Relaxed point defects in BaNb2O6 (C2221)

Each is one defect in a periodic cell, named by the atoms that it adds and removes. Nearby atoms may have rearranged, and its site needn't be the most stable one. Unless it was free, the lattice is the bulk crystal's, which may come from another functional.

One O vacancy (Ba12Nb24O71, charge +2), loosely relaxed in r2SCAN:
107
Lattice="0 0 10.3398 0 12.2795 0 -11.7317 6.1398 0" pbc="T T T"
O -9.271 12.31 0.043
O -2.391 6.179 0.057
O -7.829 4.722 0.37
O -11.73 10.855 0.367
O -3.908 10.865 0.375
Nb -6.018 4.446 0.752
Nb -2.082 4.403 0.81
Nb -5.991 10.531 0.792
Nb -9.922 10.598 0.76
Nb -2.097 10.627 0.775
Nb -9.902 16.709 0.818
O -1.678 2.463 1.098
O -10.039 8.627 1.087
O -5.606 8.602 1.107
O -2.201 8.668 1.138
O -9.524 14.777 1.146
O -6.114 14.774 1.1
O -3.897 4.176 1.217
O -7.809 10.32 1.222
O -11.722 16.497 1.23
Ba -3.898 7.035 2.539
Ba -7.8 7.698 2.488
Ba -0.016 7.72 2.546
Ba -7.828 13.167 2.533
Ba -3.957 13.83 2.467
O -9.473 5.203 2.618
O -6.137 5.193 2.599
O -1.633 5.151 2.625
Ba -11.721 7.042 2.592
O -10.065 11.3 2.631
O -5.558 11.326 2.591
O -2.234 11.36 2.627
O -3.886 4.097 3.986
O -5.535 8.641 4.033
O -7.816 10.249 4.005
O -6.194 14.758 4.023
O -11.723 16.457 3.979
O -1.716 2.427 4.055
O -10.009 8.545 4.064
O -2.208 8.619 4.061
O -9.518 14.757 4.062
Nb -5.685 4.386 4.367
Nb -1.752 4.402 4.438
Nb -9.623 10.504 4.386
Nb -1.79 10.542 4.404
Nb -5.663 10.591 4.418
Nb -9.596 16.711 4.445
O -7.811 4.689 4.874
O -11.696 10.763 4.866
O -3.872 10.859 4.883
O -5.305 6.136 5.165
O -6.433 12.25 5.154
O -10.298 6.143 5.252
O -2.421 6.062 5.256
O -9.306 12.216 5.279
O -1.401 12.324 5.259
O -7.669 7.514 5.366
O -0.009 7.53 5.448
O -4.074 13.644 5.361
Nb -2.351 1.648 5.834
Nb -9.403 7.769 5.854
Nb -1.886 7.844 5.946
Nb -5.668 7.895 5.942
Nb -9.885 13.992 5.943
Nb -6.096 14.019 5.923
O -2.112 3.524 6.343
O -5.611 3.637 6.292
O -9.605 9.657 6.341
O -6.092 9.794 6.303
O -1.653 9.776 6.321
O -10.063 15.918 6.32
O -3.842 8.121 6.403
O -7.897 14.26 6.403
O -9.461 7.103 7.703
O -6.141 7.108 7.707
Ba -7.845 11.365 7.747
O -5.579 13.259 7.702
O -2.218 13.266 7.683
Ba -7.831 4.582 7.797
Ba -0.013 4.691 7.821
Ba -3.908 5.221 7.763
O -1.609 7.127 7.766
Ba -3.924 10.746 7.807
Ba -0.006 11.388 7.785
O -10.107 13.254 7.764
O -11.711 8.134 8.94
O -3.892 8.115 9.108
O -7.819 14.252 9.106
O -5.621 3.697 9.198
O -2.184 3.701 9.216
O -6.104 9.808 9.204
O -1.702 9.848 9.224
O -9.532 9.863 9.211
O -10.023 15.959 9.228
Nb -9.913 7.93 9.502
Nb -5.994 14.044 9.494
Nb -2.072 1.74 9.555
Nb -6.007 7.848 9.558
Nb -2.08 7.935 9.557
Nb -9.918 14.018 9.613
O -7.831 7.617 9.911
O -3.887 13.761 9.897
O -11.728 13.755 9.998
O -5.367 6.148 10.323
O -10.235 6.178 10.319
O -6.294 12.295 10.331
O -1.445 12.309 10.31

One Ba vacancy (Ba11Nb24O72, charge -2), loosely relaxed in r2SCAN:
107
Lattice="0 0 10.3398 0 12.2795 0 -11.7317 6.1398 0" pbc="T T T"
O -2.437 6.148 0.034
O -9.28 12.288 0.044
O -7.828 4.702 0.334
O -0.028 4.653 0.268
O -3.929 10.868 0.335
Nb -6.032 4.453 0.749
Nb -9.969 10.587 0.734
Nb -2.096 4.371 0.783
Nb -6 10.53 0.805
Nb -2.121 10.575 0.751
Nb -9.942 16.637 0.834
O -1.706 2.433 1.117
O -10.037 8.609 1.122
O -5.581 8.606 1.132
O -2.277 8.663 1.086
O -9.484 14.765 1.087
O -6.148 14.773 1.131
O -3.918 4.142 1.195
O -7.812 10.29 1.199
O -0.024 10.399 1.189
Ba 0 0.89 2.587
O -1.656 5.031 2.575
O -9.474 5.215 2.58
O -6.157 5.214 2.582
Ba -3.762 7.024 2.596
Ba -7.801 7.718 2.579
O -10.079 11.174 2.588
O -5.578 11.354 2.579
O -2.261 11.358 2.583
Ba -7.971 13.162 2.572
Ba -3.935 13.858 2.592
O -1.697 2.472 4.044
O -3.923 4.155 3.963
O -10.029 8.577 4.047
O -5.586 8.637 4.033
O -7.818 10.287 3.968
O -6.155 14.75 4.031
O -11.712 16.543 3.971
O -2.253 8.631 4.077
O -9.456 14.804 4.078
Nb -1.793 10.5 4.336
Nb -5.736 4.39 4.361
Nb -1.768 4.447 4.43
Nb -9.641 10.509 4.381
Nb -5.705 10.594 4.416
Nb -9.615 16.714 4.419
O -7.808 4.734 4.825
O -3.908 10.849 4.825
O -11.707 10.797 4.892
O -2.453 6.154 5.115
O -9.298 12.289 5.134
O -10.279 6.139 5.211
O -5.387 6.141 5.18
O -6.381 12.283 5.178
O -1.532 12.272 5.199
O -7.803 7.597 5.491
O -3.925 13.758 5.5
O -11.694 13.733 5.666
Nb -9.607 7.823 5.931
Nb -1.778 7.841 5.909
Nb -5.736 13.988 5.923
Nb -1.826 1.744 5.958
Nb -5.722 7.901 5.961
Nb -9.646 14.03 5.959
O -5.625 3.666 6.298
O -2.227 3.683 6.301
O -9.508 9.782 6.317
O -6.12 9.829 6.302
O -1.678 9.794 6.298
O -10.022 15.966 6.314
O -0.01 1.973 6.391
O -3.917 8.128 6.385
O -7.814 14.259 6.401
Ba -3.923 5.261 7.741
O -1.746 7.047 7.743
O -6.178 7.101 7.742
Ba -3.896 10.712 7.74
O -2.286 13.227 7.743
Ba -7.832 4.57 7.77
Ba -0.001 4.571 7.752
O -9.451 7.083 7.761
Ba -7.816 11.399 7.767
Ba -0.005 11.4 7.755
O -9.989 13.187 7.759
O -5.558 13.238 7.76
O -11.726 8.106 9.111
O -3.922 8.113 9.101
O -7.819 14.263 9.116
O -2.226 3.643 9.187
O -5.613 3.685 9.201
O -9.509 9.819 9.203
O -6.11 9.802 9.205
O -1.712 9.821 9.188
O -10.057 15.929 9.205
Nb -2.089 7.894 9.544
Nb -6.013 14.043 9.544
Nb -2.128 1.685 9.578
Nb -6 7.848 9.584
Nb -9.911 7.882 9.552
Nb -9.957 13.981 9.595
O -0.041 7.585 9.832
O -7.811 7.611 10
O -3.933 13.732 10.009
O -10.202 6.128 10.306
O -5.355 6.135 10.319
O -6.348 12.279 10.324
O -1.459 12.271 10.284

One Ba vacancy (Ba11Nb24O72, charge -1, atomic moments summing to 0.8 μB), loosely relaxed in r2SCAN:
107
Lattice="0 0 10.3398 0 12.2795 0 -11.7317 6.1398 0" pbc="T T T"
O -9.275 12.268 0.02
O -0.017 4.635 0.287
O -7.822 4.691 0.344
O -3.913 10.841 0.352
Nb -9.953 10.563 0.724
Nb -2.093 4.349 0.767
Nb -6.03 4.447 0.753
Nb -5.988 10.524 0.812
Nb -2.099 10.548 0.75
Nb -9.958 16.623 0.837
O -1.704 2.416 1.11
O -10.03 8.596 1.119
O -5.585 8.592 1.134
O -2.263 8.632 1.071
O -9.483 14.747 1.082
O -6.139 14.765 1.131
O -3.905 4.14 1.206
O -7.803 10.29 1.216
O -0.02 10.376 1.257
Ba -0.013 0.848 2.606
O -1.642 5.035 2.57
O -9.442 5.197 2.583
O -6.144 5.205 2.594
Ba -3.765 7.044 2.586
Ba -7.813 7.699 2.561
O -10.067 11.185 2.591
O -5.575 11.328 2.605
O -2.293 11.351 2.586
Ba -7.978 13.184 2.567
Ba -3.942 13.844 2.564
O -1.687 2.485 4.036
O -3.895 4.164 3.965
O -10.033 8.605 4.046
O -5.591 8.637 4.032
O -2.18 8.694 4.029
O -7.841 10.293 3.968
O -6.128 14.751 4.036
O -0.013 10.547 4.055
O -9.493 14.833 4.061
Nb -5.723 4.388 4.362
Nb -1.822 4.452 4.403
Nb -9.795 10.549 4.404
Nb -5.972 10.557 4.397
Nb -2.175 10.58 4.411
Nb -9.562 16.731 4.423
O -7.769 4.741 4.859
O -11.718 10.82 4.901
O -3.982 10.878 4.867
O -2.435 6.184 5.085
O -9.279 12.295 5.116
O -10.267 6.145 5.196
O -5.367 6.136 5.179
O -6.391 12.294 5.194
O -1.456 12.267 5.17
O -7.797 7.605 5.471
O -3.895 13.734 5.479
O -11.67 13.762 5.629
Nb -9.587 7.84 5.928
Nb -1.737 7.868 5.891
Nb -5.694 13.989 5.93
Nb -1.803 1.766 5.955
Nb -5.699 7.891 5.967
Nb -9.618 14.051 5.974
O -5.589 3.657 6.302
O -2.22 3.686 6.297
O -9.503 9.797 6.314
O -6.146 9.818 6.307
O -1.737 9.812 6.304
O -9.981 15.975 6.324
O -11.727 8.134 6.38
O -3.904 8.141 6.354
O -7.793 14.273 6.382
O -9.445 7.088 7.75
O -6.161 7.093 7.737
O -1.716 7.07 7.707
O -9.991 13.198 7.74
O -2.266 13.22 7.721
Ba -11.727 17.528 7.715
Ba -7.823 4.58 7.791
Ba -0.006 4.576 7.78
Ba -3.903 5.267 7.761
Ba -3.932 10.717 7.79
Ba -7.82 11.405 7.794
O -5.546 13.236 7.757
O -11.721 8.092 9.106
O -3.911 8.105 9.088
O -7.809 14.25 9.111
O -2.215 3.622 9.183
O -5.602 3.678 9.208
O -9.509 9.805 9.203
O -6.111 9.795 9.217
O -1.696 9.816 9.193
O -10.066 15.927 9.219
Nb -9.912 7.861 9.547
Nb -2.082 7.882 9.533
Nb -6.006 14.037 9.546
Nb -2.114 1.66 9.571
Nb -5.998 7.838 9.589
Nb -9.951 13.973 9.6
O -0.031 7.556 9.824
O -7.807 7.592 9.989
O -3.921 13.712 9.993
O -10.205 6.114 10.321
O -5.347 6.131 10.326
O -2.424 6.116 10.321
O -1.449 12.25 10.289
O -6.325 12.271 10.334

One Nb vacancy (Ba12Nb23O72, charge -5), loosely relaxed in r2SCAN:
107
Lattice="0 0 10.3398 0 12.2795 0 -11.7317 6.1398 0" pbc="T T T"
O -2.567 6.129 0.076
O -0.123 4.73 0.221
O -3.808 10.795 0.335
O -7.827 4.634 0.361
Nb -9.742 16.701 0.637
Nb -5.798 4.367 0.785
Nb -1.772 4.441 0.762
Nb -5.853 10.477 0.779
Nb -1.931 10.571 0.768
O -5.502 8.506 1.079
O -9.583 14.704 1.122
O -6.155 14.711 1.101
O -1.723 2.466 1.151
O -10.046 8.337 1.185
O -2.24 8.593 1.152
O -0.009 10.306 1.205
O -3.996 4.14 1.268
O -7.557 10.245 1.338
Ba -7.938 12.912 2.274
O -9.523 5.157 2.562
O -6.198 5.224 2.569
O -1.67 5.19 2.632
Ba -11.709 7.01 2.647
Ba -3.893 6.968 2.613
Ba -7.856 7.842 2.55
O -2.267 11.333 2.612
O -5.446 11.388 2.592
Ba -11.716 13.891 2.593
Ba -3.931 13.889 2.56
O -10.184 11.655 2.871
O -3.95 4.199 3.971
O -10.055 8.681 4.014
O -5.601 8.686 4.016
O -0.043 10.319 3.993
O -7.813 10.409 3.953
O -6.148 14.772 4.022
O -1.724 2.499 4.055
O -2.251 8.606 4.059
O -9.529 14.764 4.051
Nb -5.79 4.422 4.346
Nb -9.706 10.6 4.293
Nb -1.879 10.522 4.376
Nb -5.749 10.643 4.385
Nb -9.643 16.742 4.393
Nb -1.822 4.443 4.464
O -7.824 4.715 4.838
O -0.045 4.677 4.941
O -3.92 10.843 4.881
O -10.28 6.195 5.073
O -5.412 6.186 5.121
O -2.494 6.155 5.187
O -6.375 12.319 5.172
O -1.535 12.277 5.197
O -9.287 12.245 5.391
O -7.795 7.638 5.459
O -0.008 7.61 5.491
O -3.927 13.77 5.474
Nb -5.762 7.943 5.948
Nb -5.739 14.02 5.901
Nb -1.852 1.748 5.999
Nb -1.794 7.839 5.97
Nb -9.602 7.874 5.983
Nb -9.626 14.036 5.975
O -5.618 3.696 6.295
O -2.264 3.672 6.338
O -9.539 9.775 6.303
O -6.128 9.847 6.309
O -1.706 9.78 6.334
O -10.042 16.002 6.295
O -0.036 1.969 6.367
O -3.929 8.129 6.374
O -7.808 14.326 6.404
O -9.499 7.054 7.705
O -6.184 7.094 7.705
O -5.535 13.235 7.721
O -10.151 13.307 7.74
Ba -7.848 4.569 7.802
Ba -3.927 5.289 7.769
O -1.671 7.052 7.77
Ba -3.899 10.689 7.796
Ba -7.883 11.385 7.848
O -2.298 13.225 7.757
Ba -11.669 17.578 7.823
Ba -11.663 10.665 7.863
O -9.461 9.702 8.976
O -0.067 2.005 9.137
O -3.902 8.08 9.078
O -7.791 14.245 9.1
O -5.582 3.647 9.183
O -2.292 3.667 9.214
O -6.084 9.76 9.185
O -1.669 9.772 9.21
O -10.008 15.87 9.171
Nb -5.997 14.005 9.51
Nb -2.094 1.743 9.604
Nb -6.028 7.809 9.574
Nb -2.094 7.858 9.614
Nb -9.927 8.088 9.705
Nb -9.963 13.826 9.668
O -0.099 7.484 10.046
O -7.825 7.568 9.991
O -3.912 13.718 10.014
O -10.269 6.019 10.132
O -5.398 6.07 10.213
O -9.167 12.296 10.207
O -6.264 12.229 10.286
O -1.45 12.289 10.329

One Nb vacancy (Ba12Nb23O72, charge -4, atomic moments summing to 0.8 μB), loosely relaxed in r2SCAN:
107
Lattice="0 0 10.3398 0 12.2795 0 -11.7317 6.1398 0" pbc="T T T"
O -2.549 6.12 0.063
O -0.097 4.715 0.223
O -3.812 10.782 0.344
O -7.836 4.62 0.362
Nb -9.727 16.7 0.667
Nb -5.786 4.368 0.786
Nb -1.753 4.435 0.765
Nb -5.864 10.474 0.785
Nb -1.929 10.57 0.763
O -1.711 2.457 1.15
O -5.516 8.496 1.079
O -2.227 8.588 1.144
O -9.582 14.694 1.118
O -6.148 14.709 1.109
O -10.059 8.357 1.151
O -0.009 10.304 1.206
O -3.994 4.137 1.253
O -7.571 10.234 1.338
Ba -7.913 12.935 2.319
O -9.521 5.168 2.566
O -6.199 5.217 2.564
O -1.662 5.192 2.625
Ba -3.888 6.97 2.612
Ba -7.848 7.825 2.577
O -2.257 11.337 2.609
O -5.459 11.386 2.598
Ba -11.712 13.894 2.598
Ba -3.925 13.881 2.569
Ba -11.713 6.997 2.672
O -10.163 11.622 2.842
O -3.951 4.195 3.967
O -10.052 8.676 4.027
O -5.606 8.683 4.016
O -0.042 10.32 3.991
O -7.814 10.407 3.971
O -9.522 14.765 4.05
O -6.154 14.766 4.023
O -1.725 2.499 4.055
O -2.246 8.608 4.056
Nb -5.788 4.421 4.348
Nb -9.708 10.603 4.289
Nb -1.882 10.525 4.377
Nb -5.744 10.638 4.388
Nb -9.645 16.746 4.404
Nb -1.822 4.446 4.456
O -7.827 4.716 4.835
O -0.041 4.679 4.932
O -3.918 10.844 4.882
O -10.282 6.193 5.093
O -5.416 6.188 5.112
O -2.49 6.156 5.184
O -6.38 12.316 5.187
O -1.531 12.283 5.194
O -9.3 12.244 5.389
O -7.801 7.638 5.472
O -0.008 7.613 5.487
O -3.927 13.773 5.481
Nb -5.737 14.022 5.901
Nb -1.85 1.753 6.001
Nb -1.797 7.84 5.966
Nb -9.605 7.876 5.98
Nb -5.756 7.94 5.955
Nb -9.632 14.039 5.968
O -5.626 3.698 6.293
O -2.261 3.679 6.332
O -9.539 9.773 6.342
O -6.121 9.844 6.314
O -1.705 9.783 6.332
O -10.043 16.005 6.294
O -0.035 1.975 6.371
O -3.926 8.127 6.376
O -7.815 14.318 6.416
O -9.504 7.085 7.734
O -6.186 7.088 7.705
O -5.54 13.239 7.728
O -10.171 13.323 7.737
Ba -7.846 4.573 7.806
Ba -3.935 5.278 7.768
O -1.67 7.054 7.769
Ba -11.69 10.719 7.812
Ba -3.894 10.693 7.801
Ba -7.844 11.429 7.78
O -2.294 13.231 7.761
Ba -11.685 17.569 7.817
O -9.458 9.76 8.98
O -0.047 2.019 9.13
O -3.914 8.084 9.078
O -7.811 14.209 9.125
O -5.598 3.633 9.18
O -2.271 3.661 9.208
O -6.092 9.76 9.187
O -1.66 9.763 9.207
O -10.014 15.867 9.179
Nb -5.997 13.997 9.524
Nb -2.111 1.74 9.609
Nb -6.045 7.809 9.572
Nb -2.122 7.856 9.603
Nb -9.986 13.855 9.649
Nb -9.938 8.06 9.67
O -0.086 7.47 10.045
O -7.844 7.578 9.984
O -3.919 13.715 10.019
O -10.25 6.036 10.161
O -5.41 6.069 10.207
O -9.141 12.272 10.156
O -6.261 12.224 10.292
O -1.442 12.287 10.313

One interstitial O atom (Ba12Nb24O73, charge -2), loosely relaxed in r2SCAN:
109
Lattice="0 0 10.3398 0 12.2795 0 -11.7317 6.1398 0" pbc="T T T"
O -5.419 6.123 0.02
O -9.253 12.312 0.019
O -1.373 12.299 0.002
O -7.817 4.741 0.231
O -11.715 10.831 0.354
O -3.847 10.849 0.37
Nb -9.901 10.621 0.743
Nb -2.036 10.603 0.726
Nb -2.099 4.379 0.829
Nb -5.985 10.554 0.796
Nb -9.813 16.699 0.837
Nb -6.111 4.394 0.989
O -1.688 2.461 1.129
O -10.018 8.645 1.127
O -5.559 8.626 1.13
O -2.12 8.647 1.112
O -5.896 14.629 1.058
O -9.502 14.767 1.118
O -3.914 4.182 1.209
O -7.803 10.309 1.215
O -11.657 16.479 1.212
O -1.643 5.164 2.592
O -9.473 5.268 2.599
O -5.912 5.676 2.589
Ba -11.712 7.037 2.578
Ba -3.832 7.129 2.555
Ba -7.773 7.782 2.584
O -5.543 11.323 2.603
O -2.187 11.343 2.586
O -10.06 11.363 2.593
Ba -7.752 13.293 2.555
Ba -3.878 13.732 2.592
Ba -11.696 13.881 2.574
O -7.147 16.006 2.565
O -1.656 2.491 4.033
O -3.944 4.154 3.952
O -10.015 8.643 4.047
O -5.534 8.642 4.036
O -2.131 8.654 4.034
O -7.824 10.309 3.972
O -11.682 16.466 3.955
O -5.946 14.608 4.094
O -9.479 14.777 4.05
Nb -6.144 4.368 4.167
Nb -2.152 4.411 4.386
Nb -9.956 10.591 4.414
Nb -6.029 10.571 4.432
Nb -2.089 10.589 4.431
Nb -9.879 16.719 4.409
O -0.021 4.699 4.839
O -3.878 10.858 4.831
O -7.833 4.729 4.931
O -5.431 6.09 5.147
O -2.411 6.188 5.147
O -1.374 12.285 5.138
O -10.233 6.186 5.212
O -9.261 12.275 5.162
O -6.309 12.287 5.253
O -7.755 7.632 5.481
O -11.663 13.738 5.487
O -3.772 13.707 5.551
Nb -1.724 1.76 5.946
Nb -5.63 7.817 5.892
Nb -9.53 7.894 5.934
Nb -1.717 7.867 5.922
Nb -9.543 14.039 5.951
Nb -5.566 14.046 5.954
O -5.604 3.664 6.268
O -2.207 3.682 6.304
O -9.497 9.838 6.31
O -6.096 9.791 6.302
O -1.656 9.818 6.309
O -10.023 15.957 6.313
O -3.832 8.103 6.372
O -11.663 8.169 6.393
O -7.759 14.264 6.39
O -6.103 7.118 7.745
O -1.587 7.097 7.747
O -10.039 13.23 7.735
O -2.138 13.206 7.73
Ba -7.769 4.623 7.757
Ba -3.932 5.252 7.8
O -9.408 7.14 7.756
Ba -11.722 10.734 7.766
Ba -3.927 10.698 7.755
Ba -7.746 11.4 7.773
O -5.483 13.188 7.766
Ba -11.672 17.561 7.774
O -11.678 8.146 9.109
O -3.851 8.088 9.139
O -7.795 14.237 9.114
O -5.624 3.699 9.249
O -2.189 3.66 9.206
O -6.062 9.799 9.219
O -1.663 9.835 9.185
O -9.495 9.859 9.207
O -10.002 15.945 9.197
Nb -2.024 7.895 9.535
Nb -9.879 14.019 9.544
Nb -5.937 14.081 9.499
Nb -2.048 1.712 9.552
Nb -5.975 7.794 9.614
Nb -9.857 7.92 9.562
O -3.843 13.692 9.9
O -7.813 7.632 9.998
O -11.695 13.741 9.977
O -10.209 6.147 10.302
O -2.365 6.142 10.333
O -6.298 12.27 10.31

One interstitial O atom (Ba12Nb24O73, charge -1, atomic moments summing to 0.9 μB), loosely relaxed in r2SCAN:
109
Lattice="0 0 10.3398 0 12.2795 0 -11.7317 6.1398 0" pbc="T T T"
O -5.363 6.132 0.009
O -9.246 12.31 0.016
O -1.385 12.299 0.004
O -7.789 4.719 0.235
O -11.719 10.839 0.35
O -3.857 10.846 0.362
Nb -9.902 10.615 0.737
Nb -2.047 10.6 0.731
Nb -2.077 4.385 0.827
Nb -5.969 10.543 0.803
Nb -9.824 16.687 0.828
Nb -6.036 4.42 0.866
O -1.684 2.467 1.133
O -10.022 8.649 1.121
O -5.566 8.623 1.131
O -2.141 8.644 1.12
O -5.977 14.652 1.072
O -9.477 14.763 1.12
O -3.907 4.191 1.229
O -7.794 10.328 1.212
O -11.658 16.471 1.21
O -7.011 3.847 2.571
O -9.445 5.229 2.596
O -1.637 5.171 2.595
O -6.069 5.686 2.595
Ba -11.717 7.032 2.577
Ba -3.865 7.099 2.556
Ba -7.815 7.811 2.578
O -5.539 11.327 2.599
O -2.192 11.34 2.588
O -10.058 11.352 2.591
Ba -7.794 13.196 2.563
Ba -3.893 13.772 2.578
Ba -11.7 13.882 2.571
O -3.938 4.172 3.934
O -1.66 2.491 4.033
O -10.017 8.645 4.047
O -5.54 8.635 4.038
O -2.144 8.642 4.034
O -7.815 10.32 3.966
O -9.455 14.777 4.046
O -11.684 16.459 3.957
O -6.009 14.637 4.091
Nb -6.077 4.396 4.299
Nb -2.131 4.411 4.389
Nb -9.958 10.587 4.419
Nb -6.016 10.558 4.417
Nb -2.096 10.581 4.428
Nb -9.884 16.71 4.403
O -0.023 4.703 4.841
O -3.888 10.849 4.834
O -7.811 4.717 4.939
O -1.387 12.276 5.148
O -5.371 6.098 5.167
O -10.224 6.188 5.192
O -2.412 6.181 5.162
O -9.254 12.275 5.155
O -6.309 12.287 5.24
O -7.748 7.622 5.484
O -11.656 13.738 5.484
O -3.793 13.709 5.517
Nb -1.727 1.754 5.945
Nb -5.63 7.845 5.915
Nb -9.526 7.886 5.931
Nb -1.707 7.865 5.922
Nb -5.579 14.016 5.944
Nb -9.539 14.038 5.951
O -5.587 3.664 6.269
O -2.212 3.677 6.299
O -9.497 9.832 6.306
O -6.095 9.794 6.304
O -1.657 9.814 6.305
O -10.017 15.955 6.309
O -3.836 8.116 6.38
O -11.669 8.157 6.39
O -7.755 14.261 6.399
O -6.107 7.111 7.744
O -10.035 13.231 7.736
O -2.169 13.222 7.734
Ba -7.777 4.606 7.76
Ba -3.911 5.259 7.789
O -9.413 7.131 7.753
O -1.588 7.101 7.75
Ba -11.723 10.731 7.763
Ba -3.911 10.705 7.76
Ba -7.764 11.395 7.766
O -5.479 13.199 7.763
Ba -11.684 17.554 7.772
O -11.685 8.136 9.113
O -3.855 8.099 9.131
O -7.788 14.244 9.102
O -5.596 3.695 9.245
O -2.189 3.662 9.212
O -6.067 9.791 9.214
O -1.66 9.834 9.195
O -9.495 9.854 9.206
O -9.999 15.941 9.2
Nb -2.035 7.898 9.537
Nb -5.954 14.055 9.507
Nb -2.066 1.711 9.561
Nb -5.982 7.815 9.598
Nb -9.868 7.915 9.552
Nb -9.89 14.01 9.55
O -3.859 13.708 9.943
O -7.804 7.622 9.995
O -11.697 13.743 9.988
O -10.194 6.149 10.314
O -2.37 6.144 10.338
O -6.29 12.267 10.303

One interstitial Ba atom (Ba13Nb24O72, charge +2), loosely relaxed in r2SCAN:
109
Lattice="0 0 10.3398 0 12.2795 0 -11.7317 6.1398 0" pbc="T T T"
O -10.232 6.141 0.026
O -2.462 6.067 0.005
O -9.296 12.262 0.015
O -6.39 12.277 0.005
O -5.377 6.118 0.061
O -7.825 4.669 0.291
O -0.074 4.683 0.267
O -3.795 10.778 0.382
Nb -1.898 10.61 0.552
Nb -6.036 4.385 0.728
Nb -6.188 10.548 0.734
Nb -10.003 10.572 0.747
Nb -2.036 4.267 0.761
Nb -9.852 16.658 0.788
O -1.71 2.376 1.099
O -10.097 8.628 1.117
O -5.773 8.564 1.113
O -2.05 8.568 1.068
O -9.511 14.726 1.126
O -6.121 14.718 1.113
O -3.898 4.102 1.194
O -7.944 10.277 1.194
O -11.681 16.443 1.22
O -6.202 5.041 2.603
O -1.632 5.037 2.566
O -9.403 5.153 2.584
Ba -3.916 6.36 2.588
Ba -11.709 7.008 2.585
Ba -7.871 7.664 2.572
Ba -3.916 9.362 2.582
O -5.712 11.22 2.575
O -2.124 11.222 2.594
O -10.165 11.294 2.585
Ba -7.861 13.147 2.584
Ba -11.694 13.804 2.597
Ba -3.914 13.761 2.586
O -7.886 10.3 3.944
O -3.939 4.1 3.971
O -10.058 8.586 4.044
O -11.624 16.418 3.97
O -1.714 2.439 4.055
O -5.784 8.566 4.102
O -2.063 8.565 4.057
O -6.127 14.656 4.067
O -9.472 14.767 4.051
Nb -5.797 4.263 4.408
Nb -1.797 4.384 4.444
Nb -9.71 10.516 4.384
Nb -1.646 10.546 4.435
Nb -9.563 16.708 4.425
Nb -5.937 10.605 4.621
O -4.042 10.778 4.784
O -7.761 4.686 4.897
O -0.01 4.671 4.877
O -2.459 6.119 5.104
O -9.335 12.279 5.146
O -10.272 6.123 5.15
O -5.373 6.064 5.173
O -6.514 12.3 5.23
O -1.449 12.274 5.168
O -3.916 13.661 5.51
O -7.833 7.534 5.55
O -11.701 13.704 5.56
Nb -9.626 7.821 5.923
Nb -5.733 7.79 5.942
Nb -1.778 7.793 5.932
Nb -1.839 1.753 5.99
Nb -5.694 13.94 5.995
Nb -9.618 14.03 5.99
O -5.594 3.589 6.337
O -2.239 3.656 6.316
O -3.924 8.099 6.344
O -9.54 9.779 6.297
O -1.685 9.764 6.308
O -10.009 15.955 6.3
O -0.034 1.949 6.389
O -6.196 9.774 6.374
O -7.809 14.253 6.423
Ba 0 4.599 7.748
O -2.288 13.139 7.727
Ba -11.689 17.526 7.717
Ba -7.837 4.6 7.762
Ba -3.917 5.249 7.755
O -6.15 7.015 7.758
O -1.686 7.013 7.751
O -9.516 7.062 7.756
Ba -3.916 10.63 7.757
Ba -7.88 11.385 7.794
O -5.549 13.137 7.78
O -10.052 13.203 7.752
O -0.027 1.974 9.08
O -1.641 9.773 9.136
O -7.802 14.229 9.114
O -2.244 3.591 9.172
O -5.596 3.655 9.193
O -3.912 8.098 9.161
O -9.56 9.814 9.208
O -6.149 9.767 9.2
O -10.026 15.919 9.21
Nb -2.142 1.663 9.514
Nb -9.951 7.891 9.519
Nb -5.998 14.034 9.519
Nb -6.06 7.795 9.58
Nb -2.103 7.793 9.568
Nb -9.941 13.965 9.587
O -7.867 7.564 9.943
O -0.004 7.533 9.952
O -3.922 13.66 9.991
O -1.323 12.301 10.275
